Relaxed crystal structures

Co2ZnB (C2/m), relaxed in r2SCAN+rVV10:
{"group": "C2/m", "cell": {"a": 9.621, "b": 2.753, "c": 5.939, "beta": 94.8}, "sites": [["Co", "4i", 0.0436, 0, 0.3068], ["Co", "4i", 0.23, 0, 0.66], ["Zn", "4i", 0.3711, 0, 0.0311], ["B", "4i", 0.4105, 0, 0.4402]]}

Co2ZnB (C2/m), relaxed in PBEsol:
{"group": "C2/m", "cell": {"a": 9.69, "b": 2.627, "c": 6.019, "beta": 93.45}, "sites": [["Co", "4i", 0.0339, 0, 0.3001], ["Co", "4i", 0.2329, 0, 0.6657], ["Zn", "4i", 0.37, 0, 0.0244], ["B", "4i", 0.4061, 0, 0.4535]]}

Ti7Bi (I4/mmm), relaxed in r2SCAN+rVV10:
{"group": "I4/mmm", "cell": {"a": 4.08, "c": 17.388}, "sites": [["Ti", "2a", 0, 0, 0], ["Ti", "4e", 0, 0, 0.2514], ["Ti", "8g", 0, 0.5, 0.1337], ["Bi", "2b", 0, 0, 0.5]]}

Ti7Bi (Cmmm), relaxed in r2SCAN+rVV10:
{"group": "Cmmm", "cell": {"a": 6.649, "b": 9.418, "c": 4.639}, "sites": [["Ti", "2a", 0, 0, 0], ["Ti", "4e", 0.25, 0.25, 0], ["Ti", "4h", 0.2245, 0, 0.5], ["Ti", "4j", 0, 0.2476, 0.5], ["Bi", "2b", 0.5, 0, 0]]}

Ti7Bi (Cmmm), no spin, relaxed in r2SCAN+rVV10:
{"group": "Cmmm", "cell": {"a": 6.538, "b": 9.372, "c": 4.662}, "sites": [["Ti", "2a", 0, 0, 0], ["Ti", "4e", 0.25, 0.25, 0], ["Ti", "4h", 0.2249, 0, 0.5], ["Ti", "4j", 0, 0.2392, 0.5], ["Bi", "2b", 0.5, 0, 0]]}

Ta5W11 (Pm), relaxed in r2SCAN+rVV10:
{"group": "Pm", "cell": {"a": 6.392, "b": 6.379, "c": 6.392, "beta": 90.05}, "sites": [["Ta", "1a", 0, 0, 0], ["Ta", "1a", 0.0006, 0, 0.4943], ["Ta", "1b", 0.4934, 0.5, 0.0009], ["Ta", "2c", 0.7456, 0.2514, 0.7462], ["W", "1a", 0.4952, 0, 0.4951], ["W", "1a", 0.4951, 0, 0.9997], ["W", "1b", 0.4942, 0.5, 0.4953], ["W", "1b", 0.9991, 0.5, 0.4952], ["W", "1b", 0.9986, 0.5, 0.9997], ["W", "2c", 0.2482, 0.2512, 0.7467], ["W", "2c", 0.2487, 0.2514, 0.2491], ["W", "2c", 0.7461, 0.2512, 0.2487]]}

V3Ge (Pm-3n), relaxed in r2SCAN+rVV10:
{"group": "Pm-3n", "cell": {"a": 4.724}, "sites": [["V", "6c", 0.25, 0, 0.5], ["Ge", "2a", 0, 0, 0]]}
